Relaxed point defects in ZrC (Fm-3m)

Each is one defect in a periodic cell, named by the atoms that it adds and removes. Nearby atoms may have rearranged, and its site needn't be the most stable one. Unless it was free, the lattice is the bulk crystal's, which may come from another functional.

Cu in place of one Zr atom (C27CuZr26, net moment 0.6 μB), relaxed in r2SCAN:
54
Lattice="7.0672 0 -7.0672 -7.0672 -7.0672 0 0 7.0672 -7.0672" pbc="T T T"
C 2.348 2.348 -11.786
C 4.719 4.719 -11.786
C 0 0 -11.737
Zr -2.354 -2.354 -9.421
C 0 -2.355 -9.422
Zr 2.354 -2.354 -9.421
C -2.355 0 -9.422
Zr 0 0 -9.438
C 2.355 0 -9.422
C 4.719 2.348 -9.415
Zr -2.354 2.354 -9.421
C 0 2.355 -9.422
Zr 2.354 2.354 -9.421
C 2.348 4.719 -9.415
C 0 -4.67 -7.067
C -2.355 -2.355 -7.067
Zr 0 -2.371 -7.067
C 2.355 -2.355 -7.067
C -4.67 0 -7.067
Zr -2.371 0 -7.067
C 0 0 -7.067
Zr 2.371 0 -7.067
C 4.67 0 -7.067
Zr 4.728 2.339 -7.067
C -2.355 2.355 -7.067
Zr 0 2.371 -7.067
C 2.355 2.355 -7.067
C 0 4.67 -7.067
Zr 2.339 4.728 -7.067
C -2.348 -4.719 -4.719
Zr 0 -4.728 -4.728
Zr -2.354 -2.354 -4.713
C 0 -2.355 -4.713
Zr 2.354 -2.354 -4.713
C -4.719 -2.348 -4.719
Zr -4.728 0 -4.728
C -2.355 0 -4.713
Zr 0 0 -4.696
C 2.355 0 -4.713
Zr 4.728 0 -4.728
Zr -2.354 2.354 -4.713
C 0 2.355 -4.713
Zr 2.354 2.354 -4.713
Zr 0 4.728 -4.728
C 0 0 -2.397
C -4.719 -4.719 -2.348
C -2.348 -2.348 -2.348
Zr 0 -2.339 -2.339
Zr -2.339 0 -2.339
Zr 2.339 0 -2.339
Zr 0 2.339 -2.339
Zr -4.728 -4.728 0
Zr -2.339 -2.339 0
Cu 0 0 0

Cu in place of one C atom (C26CuZr27), relaxed in r2SCAN:
54
Lattice="7.0672 0 -7.0672 -7.0672 -7.0672 0 0 7.0672 -7.0672" pbc="T T T"
C -0.005 -0.005 -11.779
Cu 2.356 2.356 -11.779
C 4.716 4.716 -11.779
Zr 7.064 4.715 -11.779
Zr 4.715 7.064 -11.779
C 0 -2.355 -9.423
Zr 2.356 -2.352 -9.419
C -2.355 0 -9.423
Zr 0.001 0.001 -9.424
C 2.356 -0.005 -9.418
Zr -2.352 2.356 -9.419
C -0.005 2.356 -9.418
C 4.716 2.356 -9.418
Zr 7.064 2.356 -9.419
C 2.356 4.716 -9.418
Zr 4.711 4.711 -9.424
Zr 2.356 7.064 -9.419
Zr 2.356 2.356 -9.261
C -0.005 -4.711 -7.072
C -2.355 -2.355 -7.068
Zr 0.001 -2.356 -7.067
C 2.356 -2.351 -7.072
C -4.711 -0.005 -7.072
Zr -2.356 0.001 -7.067
C 0 0 -7.068
Zr 2.356 -0.004 -7.071
C 4.712 0 -7.068
C -2.351 2.356 -7.072
Zr -0.004 2.356 -7.071
C 2.356 2.356 -7.068
Zr 4.715 2.356 -7.071
C 0 4.712 -7.068
Zr 2.356 4.715 -7.071
C -2.355 -4.711 -4.711
Zr -0.162 -4.711 -4.711
C -4.711 -2.355 -4.711
Zr -2.352 -2.352 -4.711
C -0.005 -2.351 -4.711
Zr 2.356 -2.193 -4.711
Zr -4.711 -0.162 -4.711
C -2.351 -0.005 -4.711
Zr -0.004 -0.004 -4.711
C 2.356 0 -4.711
Zr -2.193 2.356 -4.711
C 0 2.356 -4.711
Zr 2.356 2.356 -4.711
C -4.711 -4.711 -2.355
C -2.355 -2.355 -2.355
Zr 0.001 -2.356 -2.356
Zr -2.356 0.001 -2.356
C 0 0 -2.355
Zr -4.711 -4.711 -0.162
Zr -7.067 -7.067 0.001
Zr -2.356 -2.356 0.001
